Relaxed structures: Fe11Si

In Fe11Si, the spins of the Fe atoms were started parallel, alternating in sign from one plane of Fe to the next, or absent. The atoms, the lattice and the sizes of the moments relaxed in each state.

Fe11Si (Cmmm), spins ferromagnetic, relaxed in PBEsol (VASP):
{"group": "Cmmm", "cell": {"a": 3.929, "b": 11.808, "c": 5.575}, "sites": [["Fe", "2a", 0, 0, 0], ["Fe", "4i", 0, 0.3336, 0], ["Fe", "4j", 0, 0.3353, 0.5], ["Fe", "4l", 0, 0.5, 0.2489], ["Fe", "8n", 0, 0.168, 0.2495], ["Si", "2d", 0, 0, 0.5]]}

Fe11Si (Cmmm), spins ferromagnetic, relaxed in OFR2 (VASP):
{"group": "Cmmm", "cell": {"a": 3.942, "b": 11.829, "c": 5.624}, "sites": [["Fe", "2a", 0, 0, 0], ["Fe", "4i", 0, 0.3337, 0], ["Fe", "4j", 0, 0.3357, 0.5], ["Fe", "4l", 0, 0.5, 0.2483], ["Fe", "8n", 0, 0.1679, 0.2495], ["Si", "2d", 0, 0, 0.5]]}

Fe11Si (Cmmm), spins ferromagnetic, relaxed in r2SCAN (GPAW) (doubtful):
{"group": "Cmmm", "cell": {"a": 4.052, "b": 12.171, "c": 5.687}, "sites": [["Fe", "2a", 0, 0, 0], ["Fe", "4i", 0, 0.3334, 0], ["Fe", "4j", 0, 0.3359, 0.5], ["Fe", "4l", 0, 0.5, 0.2472], ["Fe", "8n", 0, 0.167, 0.2515], ["Si", "2d", 0, 0, 0.5]]}

Fe11Si (Cmmm), no spin, relaxed in PBEsol (VASP):
{"group": "Cmmm", "cell": {"a": 3.414, "b": 10.29, "c": 6.817}, "sites": [["Fe", "2a", 0, 0, 0], ["Fe", "4i", 0, 0.3321, 0], ["Fe", "4j", 0, 0.3264, 0.5], ["Fe", "4l", 0, 0.5, 0.2435], ["Fe", "8n", 0, 0.1695, 0.2462], ["Si", "2d", 0, 0, 0.5]]}

Fe11Si (Cmmm), no spin, relaxed in OFR2 (VASP):
{"group": "Cmmm", "cell": {"a": 3.413, "b": 10.291, "c": 6.81}, "sites": [["Fe", "2a", 0, 0, 0], ["Fe", "4i", 0, 0.3318, 0], ["Fe", "4j", 0, 0.3265, 0.5], ["Fe", "4l", 0, 0.5, 0.2437], ["Fe", "8n", 0, 0.1694, 0.2461], ["Si", "2d", 0, 0, 0.5]]}

Fe11Si (Cmmm), no spin, relaxed in r2SCAN (GPAW):
{"group": "Cmmm", "cell": {"a": 3.44, "b": 10.38, "c": 6.862}, "sites": [["Fe", "2a", 0, 0, 0], ["Fe", "4i", 0, 0.3316, 0], ["Fe", "4j", 0, 0.3263, 0.5], ["Fe", "4l", 0, 0.5, 0.244], ["Fe", "8n", 0, 0.1694, 0.2463], ["Si", "2d", 0, 0, 0.5]]}
